Relaxed surfaces of RbTlCa6Nb16O32 (P1)

Miller indices refer to the conventional cell with roughly a = 24.8 Å, b = 5.9 Å, c = 5.1 Å, alpha = 90.0°, beta = 91.6°, gamma = 93.4°. A slab's termination, or an adsorbate's site, needn't be the most stable one. Unless it was free, the lattice is the bulk crystal's, which may come from another functional.

A (-121) slab (30 Ca, 80 Nb, 160 O, 5 Rb and 5 Tl atoms), relaxed in r2SCAN with the first 113 atoms held:
280
Lattice="11.7764 0 0 -4.5478 24.7394 0 0 0 29.6488" pbc="T T F"
Ca 4.096 24.727 12.358
Nb 1.042 8.865 12.612
Nb 4.008 8.869 12.597
Nb 6.942 8.856 12.582
Nb 9.861 8.856 12.585
Rb 6.774 12.401 12.576
Ca -1.798 18.813 12.574
O 4.109 4.211 12.726
O 7.035 4.21 12.696
O 1.14 4.299 12.675
O 10.007 4.301 12.738
O 4.118 1.613 12.84
O 7.026 1.61 12.776
O 1.147 1.702 12.787
O 9.999 1.703 12.821
Nb -3.495 21.788 13.043
Nb -0.555 21.807 13.035
Nb 2.393 21.807 13.042
Nb 5.333 21.788 13.036
O 2.487 17.153 13.147
O 8.367 17.233 13.114
O -0.453 14.666 13.244
O 8.387 14.681 13.237
O -0.44 17.157 13.168
O 5.464 17.237 13.185
O 2.498 14.66 13.25
O 5.445 14.697 13.258
O -0.437 10.104 13.388
O 2.518 10.127 13.391
O 5.465 10.107 13.401
O 8.406 10.105 13.405
O -0.45 7.555 13.458
O 2.525 7.634 13.494
O 5.453 7.624 13.476
O 8.425 7.553 13.531
Nb -0.316 2.999 13.608
Nb 2.624 2.98 13.601
Nb 5.572 2.98 13.608
Nb 8.512 2.999 13.601
O 6.794 23.084 13.823
O 0.898 23.174 13.804
O 6.785 20.486 13.906
O -2.019 20.577 13.948
O 0.907 20.576 13.918
O 3.869 23.085 13.857
O -2.01 23.177 13.868
Tl -1.66 12.393 14.027
Nb 1.007 15.917 14.048
Nb 3.973 15.926 14.03
O 3.877 20.488 13.968
Ca 6.815 5.973 14.071
Nb -1.93 15.927 14.062
Nb 6.927 15.929 14.056
Ca 0.92 0.06 14.285
Ca 2.261 18.885 14.516
Ca 10.106 5.997 14.669
Ca 4.218 0.083 14.901
Nb -0.418 8.964 15.14
Nb 2.516 8.951 15.125
Nb 5.436 8.951 15.127
Rb 2.348 12.496 15.119
Ca 5.553 18.908 15.117
O 2.609 4.305 15.238
O 8.49 4.394 15.218
Nb 8.393 8.96 15.155
O 2.6 1.705 15.318
O 8.498 1.797 15.329
O -0.317 4.306 15.269
O 5.581 4.396 15.28
O -0.307 1.707 15.382
O 5.573 1.798 15.364
Nb -2.033 21.902 15.585
Nb 0.907 21.882 15.578
Nb 3.855 21.883 15.586
Nb 6.795 21.902 15.578
O -1.938 17.248 15.69
O 1.038 17.332 15.727
O 3.941 17.328 15.656
O 6.911 17.252 15.71
O -1.927 14.755 15.793
O 1.019 14.792 15.801
O 3.961 14.776 15.78
O 6.898 14.761 15.786
O 1.039 10.202 15.944
O 3.98 10.2 15.948
O 6.914 10.199 15.93
O 9.868 10.222 15.934
O 6.901 7.65 16.001
O 1.027 7.719 16.018
O 9.875 7.729 16.037
Nb 4.086 3.094 16.143
Nb 9.974 3.075 16.144
O 3.999 7.648 16.074
Nb 1.146 3.075 16.151
Nb 7.034 3.094 16.15
O -3.528 23.269 16.347
O 2.359 20.58 16.449
O -0.557 23.18 16.4
O 2.368 23.179 16.365
O 5.341 23.272 16.41
O -0.549 20.583 16.511
O -3.518 20.67 16.46
O 5.332 20.671 16.491
Ca 2.39 6.068 16.614
Tl 5.691 12.488 16.57
Nb -0.453 16.02 16.573
Nb 2.501 16.024 16.598
Nb 5.421 16.022 16.604
Nb 8.358 16.012 16.591
Ca 8.271 0.155 16.828
Ca -2.164 18.98 17.059
Ca 5.68 6.092 17.212
Ca 11.569 0.177 17.443
Nb -3.48 21.602 8.074
Nb -0.514 21.612 8.066
Nb 2.408 21.625 8.073
Nb 5.376 21.614 8.065
O 3.925 22.963 8.698
O 6.863 23.023 8.737
O -1.964 20.314 8.798
O 0.974 20.259 8.839
O 3.864 20.374 8.848
O 6.822 20.424 8.847
O -2.026 22.91 8.756
O 0.933 22.857 8.758
Ca 5.313 24.7 9.416
Ca -0.578 18.621 9.649
Ca 7.109 5.599 9.826
Ca -3.112 24.671 9.868
Rb -0.616 12.514 10.025
Nb -0.404 8.768 10.111
Nb 2.507 8.778 10.128
Nb 5.429 8.814 10.134
Nb 8.455 8.827 10.127
Ca 2.785 18.701 10.087
O 8.513 4.007 10.237
O 11.46 1.454 10.273
O -0.339 4.051 10.273
O 5.631 4.137 10.311
O 2.64 1.644 10.373
O 5.566 1.636 10.36
O 2.63 4.179 10.391
O 8.578 1.417 10.462
Nb -2.013 21.651 10.505
Nb 0.938 21.685 10.507
Nb 6.826 21.719 10.507
Nb 3.877 21.755 10.501
O 1.041 17.223 10.613
O 6.948 10.048 10.74
O 3.983 17.047 10.73
O 6.912 16.981 10.733
O 4.013 7.527 10.842
O 9.86 7.502 10.803
O 1.032 10.044 10.77
O 3.98 10.054 10.777
O 9.914 10.062 10.784
O 3.937 14.576 10.841
O -1.872 14.716 10.755
O 1.033 14.656 10.768
O -1.839 17.237 10.792
O 1.073 7.444 10.9
O 6.944 7.558 10.865
O 6.938 14.562 10.908
Nb 1.174 2.899 11.045
Nb 4.105 2.927 11.04
Nb 7.037 2.818 11.059
Nb 10.006 2.836 11.059
O -3.463 22.969 11.302
O -0.564 22.957 11.269
O 2.41 23.073 11.331
O 5.345 23.09 11.264
Nb 8.387 15.791 11.435
O -3.482 20.401 11.429
O -0.545 20.38 11.364
O 2.427 20.504 11.393
O 5.33 20.507 11.363
Tl 2.717 12.574 11.519
Nb 5.424 15.754 11.452
Nb -0.41 15.868 11.486
Nb 2.494 15.855 11.485
Ca -0.507 5.813 11.55
Ca 0.772 24.719 11.711
Ca 2.83 5.852 11.914
Ca 6.673 18.75 11.938
Nb 1.021 9.027 17.63
Nb 3.955 9.049 17.708
Nb 9.881 9.024 17.682
Nb 6.94 9.058 17.69
Rb -2.017 12.584 17.723
Ca 1.12 19.034 17.687
O 9.946 1.802 17.845
O 7.019 4.363 17.842
O 9.935 4.379 17.842
O 1.152 4.483 17.834
O 4.071 4.474 17.778
O 7.025 1.778 17.911
O 1.154 1.906 17.898
O 4.053 1.889 17.863
Nb -3.53 21.941 18.123
Nb -0.571 21.96 18.133
Nb 2.36 22.037 18.118
Nb 5.321 22.018 18.13
O 5.398 17.345 18.24
O -0.493 17.444 18.208
O 2.5 17.372 18.266
O 8.375 17.445 18.275
O -0.465 14.894 18.366
O 2.454 14.872 18.361
O 5.421 14.852 18.374
O 8.37 14.901 18.385
O 2.456 7.742 18.533
O 2.436 10.243 18.545
O 5.435 10.328 18.474
O 8.416 10.275 18.495
O -0.406 7.753 18.643
O 5.45 7.836 18.599
O 8.382 7.807 18.565
O -0.396 10.243 18.555
Nb 5.539 3.126 18.691
Nb 8.487 3.113 18.68
Nb -0.349 3.177 18.689
Nb 2.606 3.191 18.674
O 3.804 23.439 18.71
O -2.083 20.594 18.822
O 6.804 23.213 18.812
O 0.915 20.835 18.917
O -2.053 23.17 18.859
O 0.901 23.408 18.883
O 6.786 20.638 18.99
O 3.834 20.876 18.951
Nb 0.995 16.139 19.115
Nb 3.916 16.101 19.127
Nb 6.885 16.138 19.107
Nb -1.92 16.154 19.134
Ca 3.707 0.178 19.276
Ca 9.647 6.19 19.432
Ca 5.023 19.142 19.497
Tl 1.209 12.389 19.587
Ca 1.228 6.216 19.735
Ca 7.052 0.149 19.756
Ca -3.371 19.187 19.953
Nb 8.358 9.134 20.238
Nb 5.469 9.22 20.226
Rb 5.27 12.696 20.245
O 5.541 4.437 20.334
Nb -0.507 9.169 20.342
Nb 2.596 9.207 20.35
O 5.496 1.761 20.436
O 8.465 1.838 20.447
O -0.344 1.935 20.384
O 2.594 1.878 20.386
O 8.467 4.427 20.419
O -0.375 4.529 20.383
O 2.605 4.466 20.459
O 0.993 17.426 20.811
O -2.001 17.55 20.828
O 3.957 17.535 20.773
O 6.851 17.635 20.765
O 9.846 7.878 20.94
O 1.022 10.389 20.88
O 6.962 10.456 20.93
O 4.02 7.917 21.002
O 6.88 7.926 20.985
O 1.052 7.975 20.966
O 3.959 10.411 20.962
O 9.837 10.385 20.977
O -1.906 15.021 21.044
O 6.867 15.03 20.962
Nb 4.053 3.149 21.144
Nb 9.95 3.147 21.119
Nb 1.117 3.153 21.121
O 3.897 15.017 21.067
Nb 7.007 3.155 21.154
Ca 5.46 6.379 21.406
Nb -0.472 16.25 21.61
Nb 2.449 16.257 21.609
Nb 5.438 16.341 21.589
Nb 8.301 16.308 21.589
Tl 8.529 12.039 22.054
O 0.99 15.722 22.787

A (021) slab (30 Ca, 80 Nb, 160 O, 5 Rb and 5 Tl atoms), relaxed in r2SCAN with the first 112 atoms held:
280
Lattice="11.7764 0 0 -0.1219 24.7753 0 0 0 29.3857" pbc="T T F"
Ca 10.106 5.762 12.271
Tl 10.116 12.19 12.289
Nb 5.333 21.637 12.267
Nb 8.281 21.636 12.274
Nb 2.393 21.655 12.276
Nb 11.221 21.656 12.268
O 2.6 1.426 12.477
O 11.469 1.422 12.54
O 5.573 1.514 12.531
O 8.498 1.516 12.497
O 2.609 4.02 12.664
O 11.459 4.018 12.694
O 5.581 4.107 12.715
O 8.49 4.111 12.653
Nb 1.007 15.693 12.672
Nb 3.973 15.704 12.655
Nb 6.927 15.705 12.681
Nb 9.846 15.701 12.686
Nb 2.516 8.654 13.028
Nb 5.436 8.653 13.03
Nb 11.359 8.664 13.044
O 0.907 20.34 13.02
O 6.785 20.252 12.999
Nb 8.393 8.66 13.058
O 3.877 20.248 13.061
O 9.758 20.338 13.05
O 3.869 22.843 13.217
O 6.794 22.845 13.183
O 0.898 22.937 13.174
O 9.767 22.933 13.237
Nb 1.146 2.703 13.446
Nb 4.086 2.723 13.44
Nb 7.034 2.722 13.447
Nb 9.974 2.704 13.438
Rb 2.348 12.181 13.386
Ca 2.261 18.598 13.442
O 1.027 7.336 13.79
O 3.999 7.26 13.838
O 6.901 7.269 13.766
O 9.875 7.344 13.809
Ca 8.149 24.504 13.819
O 1.039 9.814 13.971
O 3.98 9.812 13.974
O 6.914 9.812 13.957
O 9.868 9.835 13.963
Ca 5.553 18.558 14.041
Ca 2.39 5.633 14.213
O 1.019 14.394 14.299
O 3.961 14.381 14.277
O 6.898 14.365 14.282
O 9.849 14.358 14.288
O 9.838 16.848 14.441
O 3.941 16.932 14.416
Ca 11.447 24.464 14.434
O 1.038 16.928 14.487
O 6.911 16.851 14.462
Ca 5.68 5.595 14.81
Tl 5.691 12.023 14.828
Nb 0.907 21.47 14.806
Nb 3.855 21.47 14.813
Nb 6.795 21.489 14.807
Nb 9.743 21.489 14.814
O 4.072 1.35 15.036
O 9.951 1.259 15.016
O 1.147 1.347 15.07
O 7.043 1.255 15.079
O 4.064 3.945 15.192
O 7.033 3.852 15.233
O 9.96 3.854 15.203
Nb 2.501 15.538 15.219
Nb 5.421 15.535 15.225
Nb 8.358 15.526 15.21
Nb 11.324 15.537 15.193
O 1.156 3.94 15.254
O 2.359 20.086 15.538
Nb 1.01 8.487 15.569
Nb 3.967 8.493 15.597
Nb 6.933 8.498 15.583
Nb 9.867 8.487 15.567
O 11.227 20.082 15.6
O 5.332 20.172 15.589
O 8.258 20.174 15.559
O 2.368 22.679 15.722
O 8.248 22.771 15.712
O 11.22 22.676 15.756
O 5.341 22.766 15.776
Rb 9.699 12.014 15.925
Nb 5.548 2.537 15.977
Nb 8.496 2.537 15.984
Nb 2.608 2.556 15.986
Nb 11.437 2.556 15.979
Ca 9.612 18.431 15.981
O 2.475 7.103 16.304
O 5.45 7.178 16.348
O 8.378 7.169 16.329
O 11.349 7.094 16.377
Ca 3.723 24.338 16.358
O 2.488 9.646 16.496
O 8.39 9.647 16.509
O 11.331 9.645 16.513
O 5.442 9.668 16.502
Ca 1.127 18.392 16.58
Ca 9.74 5.466 16.752
O 2.472 14.198 16.821
O 5.423 14.192 16.827
O 8.37 14.228 16.838
O 11.311 14.214 16.816
O 2.485 16.684 17.001
O 5.412 16.682 16.98
O 8.389 16.762 17.026
O 11.291 16.765 16.955
Ca 7.021 24.297 16.973
Nb 8.423 8.824 8.045
Nb 11.377 8.838 8.011
Nb 2.504 8.869 8.036
Nb 5.476 8.851 8.057
Rb 11.124 12.618 8.288
O 1.089 7.474 8.692
O 9.925 7.522 8.656
O 3.968 7.575 8.692
O 6.934 7.6 8.674
O 1.031 10.087 8.742
O 3.994 10.089 8.705
O 6.961 10.074 8.71
O 9.897 10.06 8.719
Ca 2.497 18.7 9.197
O 1.03 14.625 9.308
O 3.97 14.648 9.317
O 6.913 14.716 9.305
O 9.872 14.705 9.325
Ca 11.329 5.819 9.357
O 1.066 17.119 9.457
O 3.93 17.129 9.471
O 6.891 17.135 9.485
Ca 8.569 0.184 9.621
O 9.885 17.156 9.58
Ca 2.888 5.847 9.808
Tl 2.749 12.57 9.75
Nb 0.912 21.786 9.808
Nb 3.89 21.813 9.816
Nb 6.803 21.826 9.812
Nb 9.778 21.795 9.814
Nb 5.415 15.821 10.042
Nb 8.379 15.822 10.016
O 1.123 1.734 10.083
O 7.092 1.654 10.121
O 9.973 1.774 10.056
Nb 2.491 15.789 10.114
Nb 11.366 15.831 10.066
O 4.093 1.601 10.2
O 4.1 4.125 10.245
O 7.026 4.152 10.245
O 1.144 4.313 10.161
O 10.035 4.347 10.346
O 5.318 20.469 10.404
Nb 1.047 8.8 10.512
Nb 4.002 8.84 10.511
Nb 6.942 8.782 10.496
Nb 9.864 8.77 10.493
O 8.308 20.411 10.457
O 2.4 20.474 10.54
O 11.263 20.465 10.45
Rb 6.765 12.355 10.563
O 5.373 23.047 10.621
O 2.421 23.107 10.633
O 11.201 23.064 10.565
O 8.289 23.033 10.71
Nb 5.57 2.843 10.879
Nb 2.635 2.863 10.886
Nb 8.498 2.95 10.901
Nb 11.465 2.923 10.905
Ca 6.721 18.703 10.949
O 11.344 7.413 11.217
O 5.432 7.502 11.244
O 8.424 7.417 11.302
O 2.533 7.509 11.256
Ca 10.046 18.67 11.257
Ca 0.84 24.727 11.311
O 2.507 9.989 11.395
O 5.476 9.98 11.39
O 8.411 9.96 11.381
O 11.339 9.959 11.365
Ca 6.799 5.776 11.665
O 11.307 14.54 11.733
O 5.46 14.587 11.718
O 8.383 14.575 11.694
Ca 4.163 24.688 11.683
O 2.5 14.507 11.759
O 2.482 17 11.879
O 11.334 16.985 11.898
O 5.463 17.085 11.95
O 8.374 17.065 11.851
Nb 2.365 21.342 17.346
Nb 5.312 21.321 17.35
Nb 8.256 21.296 17.341
Ca 1.266 5.478 17.404
Nb 11.201 21.318 17.352
O 2.614 1.1 17.629
O 5.532 1.107 17.574
O 8.487 1.216 17.642
O 11.397 1.208 17.638
Tl 1.19 11.7 17.621
O 5.519 3.685 17.732
O 11.414 3.782 17.713
Nb 1 15.349 17.744
Nb 3.937 15.341 17.718
Nb 6.891 15.372 17.723
Nb 9.85 15.366 17.729
O 2.612 3.675 17.761
O 8.486 3.798 17.782
Nb 5.452 8.345 18.137
Nb 8.35 8.295 18.109
O 6.789 19.911 18.107
O 9.72 19.93 18.069
O 0.905 20.044 18.134
O 3.816 20.047 18.105
Nb 2.544 8.41 18.186
Nb 11.318 8.363 18.19
O 3.828 22.614 18.238
O 6.794 22.486 18.29
O 9.705 22.491 18.262
O 0.896 22.624 18.284
Rb 5.315 11.802 18.411
Nb 1.113 2.392 18.517
Nb 4.069 2.374 18.504
Nb 7.003 2.43 18.526
Nb 9.95 2.455 18.512
O 9.796 6.891 18.691
O 3.971 7.053 18.744
Ca 5.087 18.299 18.726
O 1.026 7.132 18.771
O 0.996 9.556 18.846
O 6.914 6.89 18.858
O 3.993 9.51 18.901
O 9.804 9.412 19.007
O 6.952 9.465 18.99
Ca 8.465 18.254 19.069
Ca 10.951 24.144 19.149
Ca 5.195 5.361 19.197
O 3.964 13.983 19.418
O 6.875 13.99 19.396
O 9.804 13.961 19.374
O 1.004 13.973 19.498
Ca 2.564 24.143 19.466
O 0.989 16.46 19.613
O 3.921 16.508 19.609
O 6.871 16.583 19.58
Ca 8.52 5.41 19.682
O 9.844 16.495 19.664
Nb 3.838 21.144 19.918
Nb 6.778 21.074 19.893
Nb 0.89 21.243 19.904
Nb 9.724 21.169 19.921
O 7.004 1.068 20.134
O 1.084 0.995 20.174
O 9.93 1.093 20.212
O 1.118 3.587 20.246
Tl 8.549 11.034 20.175
Nb 2.521 15.146 20.184
Nb 8.338 15.149 20.201
Nb 11.244 15.106 20.18
Nb 5.429 15.192 20.202
O 4.069 1.048 20.257
O 4.059 3.634 20.252
O 6.964 3.744 20.307
O 9.925 3.675 20.315
O 5.275 19.794 20.425
O 8.277 19.848 20.525
O 2.322 19.88 20.528
O 11.233 19.909 20.545
O 11.163 22.442 20.605
O 5.346 22.317 20.695
O 2.388 22.377 20.692
O 8.211 22.351 20.682
Ca 0.884 18.327 20.837
Nb 11.413 2.354 20.948
Nb 2.579 2.348 20.952
Nb 5.516 2.341 20.976
Nb 8.471 2.335 20.985
Ca 6.771 23.872 21.164

A (02-1) slab (30 Ca, 80 Nb, 160 O, 5 Rb and 5 Tl atoms), relaxed in r2SCAN with the first 96 atoms held:
280
Lattice="11.7774 0 0 -1.3397 24.7393 0 0 0 28.4543" pbc="T T F"
Nb 2.53 3.047 11.972
Nb 5.478 3.046 11.965
Nb 8.418 3.028 11.973
Nb 11.367 3.027 11.966
O 1.309 23.131 12.186
O 4.234 23.132 12.22
O 7.205 23.221 12.167
O 10.113 23.224 12.231
O 1.317 20.533 12.269
O 4.226 20.535 12.331
O 7.195 20.623 12.281
O 10.122 20.624 12.311
Ca 7.173 6.022 12.435
Tl 6.819 12.44 12.389
Nb 1.175 15.973 12.41
Nb 4.137 15.975 12.389
Nb 7.099 15.973 12.407
Nb 10.035 15.964 12.421
Ca 1.293 0.107 12.649
Ca 5.841 18.932 12.877
Ca 3.885 6.042 13.035
Ca 9.772 0.13 13.265
Nb -0.307 9.01 13.493
Nb 2.629 8.999 13.51
Nb 5.588 9 13.53
Nb 8.549 9.007 13.505
Rb 2.823 12.543 13.46
Ca 2.552 18.955 13.479
O 2.53 4.353 13.633
O 5.5 4.441 13.583
O 8.408 4.444 13.645
O 11.381 4.352 13.603
O 2.52 1.755 13.746
O 5.492 1.844 13.693
O 8.417 1.845 13.728
O 11.39 1.752 13.683
Nb 1.307 21.949 13.941
Nb 4.247 21.93 13.949
Nb 7.196 21.929 13.942
Nb 10.136 21.949 13.948
O 10.042 17.298 14.042
O 4.163 17.376 14.015
O 1.203 14.802 14.145
O 4.154 14.838 14.137
O 1.2 17.295 14.067
O 7.067 17.378 14.087
O 7.081 14.824 14.151
O 10.034 14.808 14.155
O 4.119 10.249 14.305
O 7.069 10.247 14.306
O 10.004 10.247 14.324
O 1.169 10.27 14.312
O 7.086 7.693 14.37
O 9.989 7.7 14.442
O 1.174 7.776 14.394
O 4.11 7.767 14.417
Nb 1.067 3.122 14.515
Nb 4.015 3.122 14.508
Nb 6.956 3.141 14.514
Nb 9.904 3.141 14.507
O 5.735 23.226 14.728
O -0.146 23.316 14.71
O 5.743 20.627 14.811
O -0.156 20.717 14.823
O 8.66 23.227 14.763
O 2.761 23.319 14.774
Tl -0.532 12.535 14.932
Nb -0.253 16.068 14.95
Nb 8.563 16.07 14.931
O 8.652 20.63 14.873
O 2.771 20.719 14.854
Ca -0.179 6.117 14.977
Nb 2.683 16.059 14.963
Nb 5.601 16.068 14.953
Ca 5.719 0.202 15.192
Ca 10.267 19.027 15.42
Ca 8.311 6.137 15.577
Ca 2.421 0.225 15.807
Nb 1.198 9.102 16.047
Nb 4.119 9.105 16.036
Rb 7.249 12.637 16.002
Ca 6.978 19.05 16.022
O 4.029 4.447 16.145
O 9.926 4.536 16.125
Nb 7.055 9.094 16.052
Nb 10.014 9.094 16.073
O 4.039 1.847 16.225
O 9.918 1.939 16.236
O 6.956 4.448 16.175
O 1.057 4.538 16.187
O 6.946 1.849 16.289
O 1.065 1.94 16.27
Nb -0.156 22.024 16.484
Nb 2.785 22.044 16.49
Nb 5.733 22.043 16.483
Nb 8.673 22.025 16.491
Rb 5.759 12.539 8.149
Ca 6.948 5.66 8.16
Ca 1.052 0.126 8.403
Nb -0.305 8.847 8.499
Nb 2.617 8.849 8.492
Nb 5.524 8.838 8.501
Nb 8.554 8.867 8.507
O 5.514 4.123 8.642
O 8.441 1.657 8.748
O 11.4 1.71 8.735
O 2.553 4.182 8.66
O 8.382 4.157 8.657
O 11.333 4.242 8.747
Ca 5.624 18.589 8.69
O 2.491 1.681 8.751
O 5.446 1.597 8.85
Nb 7.193 21.739 8.954
Nb 10.098 21.746 8.956
Nb 1.304 21.767 8.952
Nb 4.208 21.758 8.959
O 4.099 10.121 9.135
O 7.026 10.109 9.058
O 4.193 17.042 9.066
O 7.036 17.035 9.076
O 1.22 17.084 9.073
O 4.105 7.565 9.199
O 9.972 7.589 9.212
O 1.152 10.092 9.163
O 10.003 10.112 9.156
O 4.113 14.55 9.182
O 1.217 14.638 9.155
O 7.082 14.567 9.184
O 10.035 14.682 9.161
O 10.002 17.128 9.196
O 1.134 7.517 9.259
O 7.053 7.605 9.263
Nb 4.003 2.931 9.393
Nb 6.945 2.867 9.417
Nb 1.057 3.022 9.41
Nb 9.894 2.956 9.391
O 2.726 23.064 9.637
O 5.676 23.135 9.632
O 8.681 23.079 9.583
O -0.21 20.428 9.728
O 2.786 20.475 9.684
O 8.616 20.493 9.73
O -0.184 23.065 9.712
Nb -0.268 15.849 9.752
Nb 8.524 15.821 9.782
Nb 2.696 15.868 9.791
O 5.705 20.508 9.811
Tl 2.399 12.61 9.887
Nb 5.611 15.746 9.858
Ca 2.717 5.902 9.966
Ca 8.613 0.052 10.175
Ca 11.132 5.899 10.275
Ca 1.366 18.785 10.395
Ca 5.263 0.077 10.51
Rb 10.171 12.473 10.702
Ca 9.826 18.784 10.71
Nb 1.157 8.918 10.98
Nb 4.119 8.925 10.985
Nb 7.047 8.936 10.954
Nb 9.986 8.937 10.979
O 1.069 1.774 11.147
O 6.958 4.235 11.058
O 9.875 4.228 11.087
O 3.992 4.345 11.116
O 1.063 4.352 11.074
O 6.956 1.658 11.175
O 9.882 1.668 11.218
O 3.985 1.783 11.179
Nb -0.182 21.825 11.407
Nb 2.772 21.823 11.434
Nb 5.707 21.865 11.408
Nb 8.662 21.863 11.432
O -0.278 14.771 11.541
O 5.622 17.184 11.474
O 8.552 17.161 11.502
O -0.268 17.257 11.458
O 2.647 17.276 11.541
O 2.647 14.75 11.576
O 5.607 14.697 11.638
O 8.581 14.719 11.582
O -0.307 10.169 11.749
O 2.659 7.603 11.811
O -0.324 7.678 11.813
O 8.524 7.691 11.822
O 2.642 10.146 11.761
O 5.572 10.162 11.768
O 8.517 10.191 11.756
O 5.564 7.607 11.876
O 2.708 17.393 16.647
O -0.285 17.471 16.65
O 8.584 17.466 16.59
O -0.263 14.922 16.706
O 2.672 14.904 16.705
O 5.644 14.884 16.69
O 8.587 14.918 16.685
O 5.632 17.377 16.651
O 8.542 10.356 16.815
O -0.272 7.8 16.913
O -0.277 10.327 16.874
O 2.677 10.306 16.922
O 5.56 10.348 16.892
Nb 2.555 3.247 17.049
Nb 5.489 3.21 17.025
Nb 8.444 3.207 17.048
Nb 11.379 3.248 17.023
O 2.648 7.826 17.01
O 5.59 7.916 16.972
O 8.525 7.874 16.983
O 4.271 23.402 17.239
O 10.161 20.725 17.341
O 1.306 23.297 17.31
O 10.167 23.288 17.276
O 7.196 23.412 17.282
O 1.312 20.719 17.384
O 4.276 20.842 17.369
O 7.194 20.833 17.4
Nb 4.167 16.112 17.477
Nb 7.11 16.121 17.501
Nb 10.034 16.15 17.475
Nb 1.223 16.163 17.477
Ca 4.313 6.294 17.764
Tl 3.992 12.468 17.816
Ca 10.228 0.255 17.947
Ca 0.991 6.288 18.06
Ca 3.03 19.162 18.193
Ca 6.876 0.28 18.284
Rb -0.068 12.687 18.5
Ca -0.356 19.158 18.505
O 8.446 4.566 18.645
Nb 8.552 9.311 18.58
O 2.558 2.009 18.744
O 2.581 4.649 18.728
O 5.534 4.584 18.727
Nb -0.324 9.233 18.657
Nb 2.587 9.245 18.719
Nb 5.651 9.258 18.691
O 8.473 1.937 18.824
O 11.424 2.008 18.819
O 11.362 4.597 18.773
O 5.47 1.994 18.873
Nb 1.319 22.045 19.046
Nb 7.208 22.204 19.039
Nb 4.259 22.112 19.065
Nb 10.151 22.141 19.062
O 1.246 17.555 19.205
O 4.16 7.988 19.253
O 1.17 10.434 19.317
O 4.13 10.434 19.257
O 9.99 10.545 19.281
O 7.09 10.555 19.299
O 4.133 14.926 19.3
O 10.096 14.924 19.275
O 1.226 14.976 19.285
O 7.11 17.403 19.253
O 4.193 17.452 19.256
O 10.032 17.478 19.286
O 1.144 7.985 19.381
O 9.968 8.031 19.376
O 7.118 8.062 19.418
O 7.121 14.91 19.365
Nb 1.069 3.306 19.504
Nb 4.052 3.328 19.5
Nb 6.957 3.335 19.503
Nb 9.941 3.313 19.498
O 8.707 23.473 19.606
O 2.821 20.826 19.71
O -0.115 23.389 19.705
O 2.754 23.359 19.721
O 5.711 23.411 19.709
Ca 8.537 6.488 19.762
O -0.179 20.887 19.795
O 5.773 20.909 19.795
O 8.642 20.946 19.81
Nb 5.597 16.136 19.944
Ca 2.665 0.204 20.048
Nb 8.64 16.138 19.95
Nb -0.234 16.213 19.972
Nb 2.678 16.21 19.96
Ca 7.215 19.4 20.255
Tl 8.376 12.173 20.433
